Relaxed crystal structures

BaSc2Te4 (Pnma), relaxed in r2SCAN+rVV10:
{"group": "Pnma", "cell": {"a": 13.365, "b": 4.292, "c": 15.608}, "sites": [["Ba", "4c", 0.2374, 0.25, 0.1717], ["Sc", "4c", 0.0562, 0.25, 0.3903], ["Sc", "4c", 0.0805, 0.25, 0.9035], ["Te", "4c", 0.088, 0.25, 0.5738], ["Te", "4c", 0.2971, 0.25, 0.8501], ["Te", "4c", 0.3782, 0.25, 0.5264], ["Te", "4c", 0.4716, 0.25, 0.2845]]}

BaY2Te4 (Pnma), relaxed in r2SCAN+rVV10:
{"group": "Pnma", "cell": {"a": 13.727, "b": 4.461, "c": 16.212}, "sites": [["Ba", "4c", 0.2385, 0.25, 0.1695], ["Y", "4c", 0.0589, 0.25, 0.3905], ["Y", "4c", 0.0816, 0.25, 0.9037], ["Te", "4c", 0.0914, 0.25, 0.5764], ["Te", "4c", 0.2955, 0.25, 0.8388], ["Te", "4c", 0.3724, 0.25, 0.5292], ["Te", "4c", 0.4725, 0.25, 0.2841]]}

CaY2Te4 (P2/m), relaxed in r2SCAN+rVV10:
{"group": "P2/m", "cell": {"a": 7.51, "b": 4.389, "c": 7.658, "beta": 108.08}, "sites": [["Ca", "1a", 0, 0, 0], ["Y", "1g", 0.5, 0, 0.5], ["Y", "1f", 0, 0.5, 0.5], ["Te", "2n", 0.2599, 0.5, 0.2526], ["Te", "2m", 0.7529, 0, 0.2592]]}

Y2MgTe4 (P2/m), relaxed in r2SCAN+rVV10:
{"group": "P2/m", "cell": {"a": 7.395, "b": 4.324, "c": 7.323, "beta": 107.76}, "sites": [["Mg", "1a", 0, 0, 0], ["Y", "1g", 0.5, 0, 0.5], ["Y", "1f", 0, 0.5, 0.5], ["Te", "2n", 0.2548, 0.5, 0.2366], ["Te", "2m", 0.7541, 0, 0.2432]]}

SrY2Te4 (P2/m), relaxed in r2SCAN+rVV10:
{"group": "P2/m", "cell": {"a": 7.545, "b": 4.441, "c": 8.001, "beta": 107.76}, "sites": [["Sr", "1a", 0, 0, 0], ["Y", "1g", 0.5, 0, 0.5], ["Y", "1f", 0, 0.5, 0.5], ["Te", "2n", 0.2644, 0.5, 0.2664], ["Te", "2m", 0.7553, 0, 0.2721]]}

Ca2ThTe4 (Cmmm), relaxed in r2SCAN:
{"group": "Cmmm", "cell": {"a": 9.001, "b": 12.796, "c": 4.53}, "sites": [["Th", "2a", 0, 0, 0], ["Ca", "4f", 0.25, 0.25, 0.5], ["Te", "4h", 0.2434, 0, 0.5], ["Te", "4i", 0, 0.2464, 0]]}

CaY2Te4 (Fd-3m), relaxed in r2SCAN+rVV10:
{"group": "Fd-3m", "origin": 2, "cell": {"a": 12.857}, "sites": [["Ca", "8a", 0.125, 0.125, 0.125], ["Y", "16d", 0.5, 0.5, 0.5], ["Te", "32e", 0.26, 0.26, 0.26]]}

CaTe (P63/mmc), no spin, relaxed in r2SCAN+rVV10:
{"group": "P6_3/mmc", "cell": {"a": 5.367, "c": 6.302}, "sites": [["Ca", "2c", "1/3", "2/3", 0.25], ["Te", "2d", "1/3", "2/3", 0.75]]}

CaTe (F-43m), no spin, relaxed in r2SCAN+rVV10:
{"group": "F-43m", "cell": {"a": 7.047}, "sites": [["Ca", "4a", 0, 0, 0], ["Te", "4c", 0.25, 0.25, 0.25]]}

Sr2ThTe4 (Cmmm), relaxed in r2SCAN:
{"group": "Cmmm", "cell": {"a": 9.507, "b": 13.323, "c": 4.647}, "sites": [["Th", "2a", 0, 0, 0], ["Sr", "4f", 0.25, 0.25, 0.5], ["Te", "4h", 0.2265, 0, 0.5], ["Te", "4i", 0, 0.2372, 0]]}

Ca2HfTe4 (Cmmm), relaxed in r2SCAN:
{"group": "Cmmm", "cell": {"a": 9.113, "b": 12.503, "c": 4.272}, "sites": [["Hf", "2a", 0, 0, 0], ["Ca", "4f", 0.25, 0.25, 0.5], ["Te", "4h", 0.2222, 0, 0.5], ["Te", "4i", 0, 0.2341, 0]]}

Sr2HfTe4 (Pbam), relaxed in r2SCAN+rVV10:
{"group": "Pbam", "cell": {"a": 8.213, "b": 13.372, "c": 4.422}, "sites": [["Hf", "2a", 0, 0, 0], ["Sr", "4h", 0.0945, 0.3211, 0.5], ["Te", "4h", 0.2258, 0.0512, 0.5], ["Te", "4g", 0.3809, 0.2996, 0]]}

CaAl2Te4 (P4/nbm), relaxed in r2SCAN+rVV10:
{"group": "P4/nbm", "origin": 2, "cell": {"a": 8.091, "c": 6.707}, "sites": [["Ca", "2a", 0.25, 0.25, 0], ["Al", "2c", 0.75, 0.25, 0], ["Al", "2d", 0.75, 0.25, 0.5], ["Te", "8m", 0.5726, 0.4274, 0.2474]]}
